Relaxed crystal structures

ThNiSi3 (Cmmm), relaxed in r2SCAN:
{"group": "Cmmm", "cell": {"a": 4.037, "b": 21.112, "c": 4.075}, "sites": [["Th", "4i", 0, 0.1682, 0], ["Ni", "4j", 0, 0.3917, 0.5], ["Si", "4i", 0, 0.4444, 0], ["Si", "4j", 0, 0.0553, 0.5], ["Si", "4j", 0, 0.281, 0.5]]}
